Relaxed crystal structures

GdNiIn5 (P4/mmm), relaxed in r2SCAN:
{"group": "P4/mmm", "cell": {"a": 4.59, "c": 7.458}, "sites": [["Gd", "1a", 0, 0, 0], ["Ni", "1b", 0, 0, 0.5], ["In", "1c", 0.5, 0.5, 0], ["In", "4i", 0, 0.5, 0.3055]]}
